Relaxed surfaces of Cu4IrGa3Te8 (P-4)

Miller indices refer to the conventional cell with roughly a = 6.0 Å, c = 11.8 Å. A slab's termination, or an adsorbate's site, needn't be the most stable one. Unless it was free, the lattice is the bulk crystal's, which may come from another functional.

A (110) slab (12 Cu, 9 Ga, 3 Ir and 24 Te atoms), relaxed in r2SCAN with the first 16 atoms held:
48
Lattice="8.5461 0 0 0 11.7552 0 0 0 25.1345" pbc="T T F"
Te 6.395 4.508 11.433
Cu 0 0 11.516
Ga 4.273 0 11.516
Ir 0 5.878 11.516
Cu 4.273 5.878 11.516
Te 2.087 10.258 11.473
Te 2.151 4.508 11.598
Te 6.459 10.258 11.558
Te 0.042 1.497 13.603
Te 4.356 7.247 13.637
Te 4.231 1.497 13.701
Cu 2.137 2.961 13.652
Ga 6.41 3.039 13.652
Te 8.464 7.247 13.667
Ga 2.137 8.716 13.652
Cu 6.41 8.794 13.652
Te 1.46 4.78 7.015
Te 2.229 10.142 7.005
Te 6.479 10.224 7.146
Te 6.1 4.483 7.263
Cu 4.282 11.308 7.831
Ir 3.77 5.234 7.891
Ga 0.187 11.344 7.93
Cu 8.06 5.016 8.863
Ga 2.602 3.454 9.162
Cu 6.633 2.991 9.292
Ga 6.267 8.79 9.333
Cu 2.107 8.944 9.26
Te 4.507 1.533 9.361
Te 4.067 7.247 9.407
Te 0.263 1.63 9.482
Te 0.016 7.424 9.495
Te 2.264 4.644 15.613
Te 6.239 10.264 15.721
Te 6.376 4.612 15.786
Ga 8.493 11.642 15.765
Cu 4.153 0.056 15.878
Te 2.142 10.147 15.861
Cu 0.069 5.953 15.957
Ir 4.368 6.277 16.093
Cu 1.996 7.612 16.878
Ga 6.172 7.843 16.911
Ga 2.238 2.591 17.187
Cu 6.324 2.557 17.24
Te 8.516 1.464 17.883
Te 4.279 1.39 18.077
Te 8.364 7.234 18.153
Te 3.983 7.272 18.417

A (110) slab (12 Cu, 9 Ga, 3 Ir and 24 Te atoms), relaxed in r2SCAN with the first 24 atoms held:
48
Lattice="8.5461 0 0 0 11.7552 0 0 0 25.1345" pbc="T T F"
Te 1.46 4.78 5.765
Te 2.229 10.142 5.755
Te 6.479 10.224 5.896
Te 6.1 4.483 6.013
Ir 3.77 5.234 6.641
Cu 4.282 11.308 6.581
Ga 0.187 11.344 6.68
Cu 8.06 5.016 7.613
Ga 2.602 3.454 7.912
Cu 6.633 2.991 8.042
Cu 2.107 8.944 8.01
Te 4.507 1.533 8.111
Ga 6.267 8.79 8.083
Te 0.263 1.63 8.232
Te 4.067 7.247 8.157
Te 0.016 7.424 8.245
Te 6.395 4.508 10.183
Te 2.087 10.258 10.223
Cu 0 0 10.266
Ga 4.273 0 10.266
Te 2.151 4.508 10.348
Ir 0 5.878 10.266
Cu 4.273 5.878 10.266
Te 6.459 10.258 10.308
Te 0.013 1.465 12.38
Cu 2.099 2.992 12.441
Ga 6.385 3.023 12.432
Te 4.407 7.234 12.45
Te 8.511 7.268 12.403
Ga 2.217 8.728 12.386
Cu 6.426 8.803 12.385
Te 4.184 1.494 12.461
Te 2.261 4.656 14.398
Te 6.242 10.244 14.479
Ga 8.494 11.616 14.542
Cu 4.158 0.047 14.635
Te 6.389 4.61 14.558
Te 2.154 10.133 14.616
Cu 0.067 5.978 14.705
Ir 4.379 6.269 14.893
Cu 2.011 7.617 15.66
Ga 6.182 7.839 15.699
Ga 2.24 2.584 15.948
Cu 6.333 2.549 16.003
Te 8.521 1.451 16.649
Te 4.285 1.384 16.831
Te 8.378 7.23 16.925
Te 3.991 7.271 17.212

A (110) slab with H added as an adsorbate (12 Cu, 9 Ga, 1 H, 3 Ir and 24 Te atoms), relaxed in r2SCAN with the first 24 atoms held:
49
Lattice="8.5461 0 0 0 11.7552 0 0 0 25.1345" pbc="T T F"
Te 3.983 7.272 5.467
Te 8.364 7.234 5.732
Te 4.279 1.39 5.808
Te 8.516 1.464 6.002
Cu 6.324 2.557 6.644
Ga 2.238 2.591 6.697
Cu 1.996 7.612 7.006
Ga 6.172 7.843 6.974
Ir 4.368 6.277 7.792
Cu 0.069 5.953 7.928
Cu 4.153 0.056 8.007
Te 2.142 10.147 8.023
Te 6.376 4.612 8.098
Ga 8.493 11.642 8.119
Te 6.239 10.264 8.163
Te 2.264 4.644 8.271
Te 4.231 1.497 10.183
Cu 2.137 2.961 10.232
Ga 6.41 3.039 10.232
Te 4.356 7.247 10.247
Te 8.464 7.247 10.218
Ga 2.137 8.716 10.232
Cu 6.41 8.794 10.232
Te 0.042 1.497 10.282
Te 2.055 4.492 12.27
Ga 4.339 11.708 12.322
Cu 4.189 5.901 12.369
Ir 8.457 5.858 12.403
Te 6.53 10.223 12.396
Te 2.094 10.329 12.37
Cu 0.004 0.127 12.479
Te 6.302 4.481 12.503
Te 0.191 7.481 14.339
Te 4.412 1.415 14.493
Te 0.187 1.732 14.531
Te 4.061 7.227 14.528
Cu 6.436 2.918 14.616
Ga 2.537 3.33 14.648
Ga 6.262 8.693 14.615
Cu 2.29 9.088 14.579
Cu 7.594 5.06 14.854
Ga 0.164 11.367 16.011
Ir 3.359 5.04 16.077
Cu 4.252 11.212 16.063
Te 0.954 5.753 16.531
Te 5.819 4.374 16.641
Te 6.469 10.201 16.762
Te 2.177 10.122 16.915
H 3.024 3.873 17.089

A (110) slab with H added as an adsorbate (12 Cu, 9 Ga, 1 H, 3 Ir and 24 Te atoms), relaxed in r2SCAN with the first 24 atoms held:
49
Lattice="8.5461 0 0 0 11.7552 0 0 0 25.1345" pbc="T T F"
Te 1.46 4.78 5.765
Te 2.229 10.142 5.755
Te 6.479 10.224 5.896
Te 6.1 4.483 6.013
Ir 3.77 5.234 6.641
Cu 4.282 11.308 6.581
Ga 0.187 11.344 6.68
Cu 8.06 5.016 7.613
Ga 2.602 3.454 7.912
Cu 6.633 2.991 8.042
Cu 2.107 8.944 8.01
Te 4.507 1.533 8.111
Ga 6.267 8.79 8.083
Te 0.263 1.63 8.232
Te 4.067 7.247 8.157
Te 0.016 7.424 8.245
Te 6.395 4.508 10.183
Te 2.087 10.258 10.223
Cu 0 0 10.266
Ga 4.273 0 10.266
Te 2.151 4.508 10.348
Ir 0 5.878 10.266
Cu 4.273 5.878 10.266
Te 6.459 10.258 10.308
Te 0.04 1.467 12.393
Ga 6.407 3.011 12.42
Te 4.379 7.247 12.383
Te 8.499 7.261 12.413
Ga 2.186 8.731 12.387
Cu 6.421 8.814 12.387
Te 4.204 1.497 12.463
Cu 2.133 3.021 12.475
Te 6.426 4.582 14.538
Te 2.302 4.67 14.473
Te 6.238 10.247 14.499
Te 2.168 10.169 14.599
Ga 8.494 11.638 14.566
Cu 4.189 0.082 14.659
Cu 0.11 5.993 14.722
H 5.738 7.253 14.684
Ir 4.442 6.286 14.829
Cu 2.028 7.759 15.686
Ga 2.249 2.588 16.003
Cu 6.315 2.551 16.005
Ga 6.151 8.144 16.186
Te 8.518 1.463 16.672
Te 4.29 1.376 16.883
Te 8.414 7.19 16.969
Te 3.979 7.192 17.243

A (110) slab (12 Cu, 9 Ga, 3 Ir and 24 Te atoms), relaxed in r2SCAN with the first 24 atoms held:
48
Lattice="8.5461 0 0 0 11.7552 0 0 0 25.1345" pbc="T T F"
Te 3.983 7.272 5.467
Te 8.364 7.234 5.732
Te 4.279 1.39 5.808
Te 8.516 1.464 6.002
Cu 6.324 2.557 6.644
Ga 2.238 2.591 6.697
Cu 1.996 7.612 7.006
Ga 6.172 7.843 6.974
Ir 4.368 6.277 7.792
Cu 0.069 5.953 7.928
Cu 4.153 0.056 8.007
Te 2.142 10.147 8.023
Te 6.376 4.612 8.098
Ga 8.493 11.642 8.119
Te 6.239 10.264 8.163
Te 2.264 4.644 8.271
Te 4.231 1.497 10.183
Cu 2.137 2.961 10.232
Ga 6.41 3.039 10.232
Te 4.356 7.247 10.247
Te 8.464 7.247 10.218
Ga 2.137 8.716 10.232
Cu 6.41 8.794 10.232
Te 0.042 1.497 10.282
Te 2.084 4.486 12.275
Cu 4.241 5.835 12.311
Te 6.457 10.282 12.349
Ga 4.286 0.034 12.387
Cu 0.006 0.073 12.444
Ir 8.474 5.836 12.366
Te 2.091 10.275 12.416
Te 6.34 4.421 12.505
Te 8.501 7.423 14.345
Te 4.013 7.202 14.436
Te 0.227 1.642 14.481
Ga 6.196 8.771 14.537
Te 4.455 1.527 14.57
Cu 2.07 8.916 14.597
Cu 6.58 2.97 14.673
Ga 2.558 3.473 14.733
Cu 7.958 5.041 15.027
Ir 3.688 5.25 16.016
Ga 0.15 11.298 15.96
Cu 4.235 11.269 16.065
Te 6.025 4.52 16.65
Te 6.436 10.187 16.735
Te 1.364 4.831 16.862
Te 2.188 10.08 16.87

A (110) slab with S added as an adsorbate (12 Cu, 9 Ga, 3 Ir, 1 S and 24 Te atoms), relaxed in r2SCAN with the first 24 atoms held:
49
Lattice="8.5461 0 0 0 11.7552 0 0 0 25.1345" pbc="T T F"
Te 1.46 4.78 5.765
Te 2.229 10.142 5.755
Te 6.479 10.224 5.896
Te 6.1 4.483 6.013
Ir 3.77 5.234 6.641
Cu 4.282 11.308 6.581
Ga 0.187 11.344 6.68
Cu 8.06 5.016 7.613
Ga 2.602 3.454 7.912
Cu 6.633 2.991 8.042
Cu 2.107 8.944 8.01
Te 4.507 1.533 8.111
Ga 6.267 8.79 8.083
Te 0.263 1.63 8.232
Te 4.067 7.247 8.157
Te 0.016 7.424 8.245
Te 6.395 4.508 10.183
Te 2.087 10.258 10.223
Cu 0 0 10.266
Ga 4.273 0 10.266
Te 2.151 4.508 10.348
Ir 0 5.878 10.266
Cu 4.273 5.878 10.266
Te 6.459 10.258 10.308
Te 0.019 1.456 12.406
Cu 2.115 2.952 12.376
Ga 6.375 3.009 12.435
Te 8.505 7.251 12.394
Ga 2.218 8.735 12.397
Cu 6.436 8.814 12.396
Te 4.181 1.464 12.464
Te 4.389 7.244 12.472
Te 2.261 4.59 14.323
Te 6.334 10.279 14.485
Te 6.347 4.572 14.58
Cu 0.072 5.914 14.636
Cu 4.212 11.753 14.614
Te 2.21 10.087 14.659
Ga 0.043 11.693 14.653
Ir 4.317 6.264 14.953
Ga 6.165 7.777 15.503
Cu 2.074 7.608 15.713
Cu 6.439 2.549 16.089
Ga 2.251 3.051 16.456
Te 4.284 1.434 16.691
Te 0.076 1.488 16.77
Te 8.334 7.199 16.825
Te 3.61 6.387 17.384
S 2.225 4.569 18.162

A (110) slab with S added as an adsorbate (12 Cu, 9 Ga, 3 Ir, 1 S and 24 Te atoms), relaxed in r2SCAN with the first 24 atoms held:
49
Lattice="8.5461 0 0 0 11.7552 0 0 0 25.1345" pbc="T T F"
Te 3.983 7.272 5.467
Te 8.364 7.234 5.732
Te 4.279 1.39 5.808
Te 8.516 1.464 6.002
Cu 6.324 2.557 6.644
Ga 2.238 2.591 6.697
Cu 1.996 7.612 7.006
Ga 6.172 7.843 6.974
Ir 4.368 6.277 7.792
Cu 0.069 5.953 7.928
Cu 4.153 0.056 8.007
Te 2.142 10.147 8.023
Te 6.376 4.612 8.098
Ga 8.493 11.642 8.119
Te 6.239 10.264 8.163
Te 2.264 4.644 8.271
Te 4.231 1.497 10.183
Cu 2.137 2.961 10.232
Ga 6.41 3.039 10.232
Te 4.356 7.247 10.247
Te 8.464 7.247 10.218
Ga 2.137 8.716 10.232
Cu 6.41 8.794 10.232
Te 0.042 1.497 10.282
Te 2.178 4.443 12.314
Ir 0.021 5.814 12.317
Cu 4.275 5.831 12.338
Te 6.497 10.258 12.336
Ga 4.31 11.744 12.341
Cu 0.024 0.03 12.383
Te 2.114 10.261 12.431
Te 6.396 4.475 12.479
Te 0.101 7.278 14.381
Te 4.147 7.273 14.443
Te 4.402 1.453 14.548
Te 8.536 1.533 14.485
Ga 2.229 2.977 14.533
Ga 6.387 8.715 14.495
Cu 6.427 3.028 14.621
Cu 2.119 8.918 14.622
Cu 0.031 5.367 16.035
Ga 0.188 11.193 16.027
Cu 4.281 11.207 16.076
Ir 4.347 5.954 16.616
Te 2.264 4.392 16.741
Te 6.467 10.096 16.738
Te 6.381 4.402 16.767
Te 2.249 10.031 16.927
S 4.295 7.322 18.193

A (110) slab (12 Cu, 9 Ga, 3 Ir and 24 Te atoms), relaxed in r2SCAN with the first 24 atoms held:
48
Lattice="8.5461 0 0 0 11.7552 0 0 0 25.1345" pbc="T T F"
Te 1.46 4.78 5.765
Te 2.229 10.142 5.755
Te 6.479 10.224 5.896
Te 6.1 4.483 6.013
Ir 3.77 5.234 6.641
Cu 4.282 11.308 6.581
Ga 0.187 11.344 6.68
Cu 8.06 5.016 7.613
Ga 2.602 3.454 7.912
Cu 6.633 2.991 8.042
Cu 2.107 8.944 8.01
Te 4.507 1.533 8.111
Ga 6.267 8.79 8.083
Te 0.263 1.63 8.232
Te 4.067 7.247 8.157
Te 0.016 7.424 8.245
Te 6.395 4.508 10.183
Te 2.087 10.258 10.223
Cu 0 0 10.266
Ga 4.273 0 10.266
Te 2.151 4.508 10.348
Ir 0 5.878 10.266
Cu 4.273 5.878 10.266
Te 6.459 10.258 10.308
Cu 2.087 2.854 12.286
Te 8.54 1.396 12.441
Ga 6.363 2.972 12.406
Te 8.467 7.294 12.367
Ga 2.208 8.747 12.419
Cu 6.417 8.882 12.447
Te 4.176 1.418 12.488
Te 4.399 7.275 12.461
Te 2.216 4.612 14.122
Te 6.344 4.55 14.531
Cu 0.04 5.906 14.571
Te 6.341 10.259 14.601
Te 2.223 10.015 14.745
Cu 4.204 11.73 14.686
Ga 0.076 11.687 14.76
Ir 4.291 6.166 14.881
Ga 6.08 7.687 15.573
Cu 2.067 7.407 15.765
Cu 6.526 2.569 16.103
Ga 2.413 3.303 16.376
Te 4.326 1.546 16.696
Te 0.205 1.639 16.792
Te 8.299 7.073 16.831
Te 3.405 5.746 17.273
